Relaxed structures: Fm-3m CrN(100) on Fm-3m Mg2Si(110)

5 cells of CrN(100) on 3 of Mg2Si(110), with [01-3] along [001]; the film is strained by +1.6% and −3.1% in the plane and +0.8% along its normal. The learned potential PET-MAD placed the film on the substrate, for up to three pairs of terminations. DFT then relaxed up to 6 Å on each side of the interface, with the rest of the substrate held and the rest of the film rigid, and the same atoms of each slab alone.

The strained slab of Fm-3m CrN(100) alone (110 Cr and 110 N atoms), relaxed in r2SCAN+rVV10:
220
Lattice="0 6.3218 0 -13.4105 0 0 0 0 34.56" pbc="T T F"
N -11.554 1.207 6.902
N -4.848 1.207 6.902
N -7.531 2.471 6.902
N -0.825 2.471 6.902
N -10.213 3.735 6.902
N -3.507 3.735 6.902
N -12.895 5 6.902
N -6.19 5 6.902
N -8.872 6.264 6.902
N -2.166 6.264 6.902
Cr -6.837 0.593 6.96
Cr -0.132 0.593 6.96
Cr -9.519 1.857 6.96
Cr -2.814 1.857 6.96
Cr -12.201 3.122 6.96
Cr -5.496 3.122 6.96
Cr -8.178 4.386 6.96
Cr -1.472 4.386 6.96
Cr -10.86 5.651 6.96
Cr -4.155 5.651 6.96
N -6.914 0.467 8.936
N -0.209 0.467 8.936
N -9.596 1.732 8.936
N -2.891 1.732 8.936
N -12.278 2.996 8.936
N -5.573 2.996 8.936
N -8.255 4.26 8.936
N -1.55 4.26 8.936
N -10.937 5.525 8.936
N -4.232 5.525 8.936
Cr -11.588 1.124 8.955
Cr -4.882 1.124 8.955
Cr -7.564 2.388 8.955
Cr -0.859 2.388 8.955
Cr -10.246 3.653 8.955
Cr -3.541 3.653 8.955
Cr -12.928 4.917 8.955
Cr -6.223 4.917 8.955
Cr -8.905 6.181 8.955
Cr -2.2 6.181 8.955
Cr -6.949 0.387 11.043
Cr -0.244 0.387 11.043
N -11.645 1.018 11.043
N -4.939 1.018 11.043
Cr -9.632 1.651 11.043
Cr -2.926 1.651 11.043
N -7.622 2.283 11.043
N -0.916 2.283 11.043
Cr -12.314 2.916 11.043
Cr -5.608 2.916 11.043
N -10.304 3.547 11.043
N -3.598 3.547 11.043
Cr -8.29 4.18 11.043
Cr -1.585 4.18 11.043
N -12.986 4.812 11.043
N -6.28 4.812 11.043
Cr -10.973 5.444 11.043
Cr -4.267 5.444 11.043
N -8.963 6.076 11.043
N -2.257 6.076 11.043
N -6.998 0.293 13.102
N -0.293 0.293 13.102
Cr -11.692 0.925 13.102
Cr -4.986 0.925 13.102
N -9.68 1.558 13.102
N -2.975 1.558 13.102
Cr -7.668 2.19 13.102
Cr -0.963 2.19 13.102
N -12.362 2.822 13.102
N -5.657 2.822 13.102
Cr -10.351 3.454 13.102
Cr -3.645 3.454 13.102
N -8.339 4.086 13.102
N -1.634 4.086 13.102
Cr -13.033 4.718 13.102
Cr -6.327 4.718 13.102
N -11.021 5.351 13.102
N -4.316 5.351 13.102
Cr -9.009 5.983 13.102
Cr -2.304 5.983 13.102
Cr -7.046 0.202 15.191
Cr -0.341 0.202 15.191
N -11.74 0.834 15.191
N -5.035 0.834 15.191
Cr -9.729 1.466 15.191
Cr -3.023 1.466 15.191
N -7.717 2.098 15.191
N -1.012 2.098 15.191
Cr -12.411 2.73 15.191
Cr -5.705 2.73 15.191
N -10.399 3.362 15.191
N -3.694 3.362 15.191
Cr -8.387 3.995 15.191
Cr -1.682 3.995 15.191
N -13.081 4.627 15.191
N -6.376 4.627 15.191
Cr -11.07 5.259 15.191
Cr -4.364 5.259 15.191
N -9.058 5.891 15.191
N -2.353 5.891 15.191
N -7.095 0.11 17.28
N -0.39 0.11 17.28
Cr -11.789 0.742 17.28
Cr -5.083 0.742 17.28
N -9.777 1.374 17.28
N -3.072 1.374 17.28
Cr -7.766 2.006 17.28
Cr -1.06 2.006 17.28
N -12.459 2.639 17.28
N -5.754 2.639 17.28
Cr -10.448 3.271 17.28
Cr -3.742 3.271 17.28
N -8.436 3.903 17.28
N -1.731 3.903 17.28
Cr -13.13 4.535 17.28
Cr -6.425 4.535 17.28
N -11.118 5.167 17.28
N -4.413 5.167 17.28
Cr -9.107 5.8 17.28
Cr -2.401 5.8 17.28
Cr -7.144 0.018 19.369
Cr -0.438 0.018 19.369
N -11.837 0.651 19.369
N -5.132 0.651 19.369
Cr -9.826 1.283 19.369
Cr -3.12 1.283 19.369
N -7.814 1.915 19.369
N -1.109 1.915 19.369
Cr -12.508 2.547 19.369
Cr -5.803 2.547 19.369
N -10.496 3.179 19.369
N -3.791 3.179 19.369
Cr -8.485 3.811 19.369
Cr -1.779 3.811 19.369
N -13.178 4.444 19.369
N -6.473 4.444 19.369
Cr -11.167 5.076 19.369
Cr -4.462 5.076 19.369
N -9.155 5.708 19.369
N -2.45 5.708 19.369
Cr -11.886 0.559 21.457
Cr -5.181 0.559 21.457
N -9.874 1.191 21.457
N -3.169 1.191 21.457
Cr -7.863 1.823 21.457
Cr -1.157 1.823 21.457
N -12.556 2.456 21.457
N -5.851 2.456 21.457
Cr -10.545 3.088 21.457
Cr -3.84 3.088 21.457
N -8.533 3.72 21.457
N -1.828 3.72 21.457
Cr -13.227 4.352 21.457
Cr -6.522 4.352 21.457
N -11.215 4.984 21.457
N -4.51 4.984 21.457
Cr -9.204 5.616 21.457
Cr -2.498 5.616 21.457
N -7.192 6.249 21.457
N -0.487 6.249 21.457
N -11.934 0.467 23.546
N -5.229 0.467 23.546
Cr -9.923 1.1 23.546
Cr -3.218 1.1 23.546
N -7.911 1.732 23.546
N -1.206 1.732 23.546
Cr -12.605 2.364 23.546
Cr -5.9 2.364 23.546
N -10.593 2.996 23.546
N -3.888 2.996 23.546
Cr -8.582 3.628 23.546
Cr -1.876 3.628 23.546
N -13.275 4.261 23.546
N -6.57 4.261 23.546
Cr -11.264 4.893 23.546
Cr -4.559 4.893 23.546
N -9.252 5.525 23.546
N -2.547 5.525 23.546
Cr -7.241 6.157 23.546
Cr -0.535 6.157 23.546
Cr -11.983 0.376 25.635
Cr -5.278 0.376 25.635
N -9.971 1.008 25.635
N -3.266 1.008 25.635
Cr -7.96 1.64 25.635
Cr -1.255 1.64 25.635
N -12.653 2.272 25.635
N -5.948 2.272 25.635
Cr -10.642 2.905 25.635
Cr -3.937 2.905 25.635
N -8.63 3.537 25.635
N -1.925 3.537 25.635
Cr -13.324 4.169 25.635
Cr -6.619 4.169 25.635
N -11.312 4.801 25.635
N -4.607 4.801 25.635
Cr -9.301 5.433 25.635
Cr -2.596 5.433 25.635
N -7.289 6.066 25.635
N -0.584 6.066 25.635
N -12.031 0.284 27.724
N -5.326 0.284 27.724
Cr -10.02 0.916 27.724
Cr -3.315 0.916 27.724
N -8.008 1.549 27.724
N -1.303 1.549 27.724
Cr -12.702 2.181 27.724
Cr -5.997 2.181 27.724
N -10.691 2.813 27.724
N -3.985 2.813 27.724
Cr -8.679 3.445 27.724
Cr -1.974 3.445 27.724
N -13.373 4.077 27.724
N -6.667 4.077 27.724
Cr -11.361 4.709 27.724
Cr -4.656 4.709 27.724
N -9.349 5.342 27.724
N -2.644 5.342 27.724
Cr -7.338 5.974 27.724
Cr -0.633 5.974 27.724
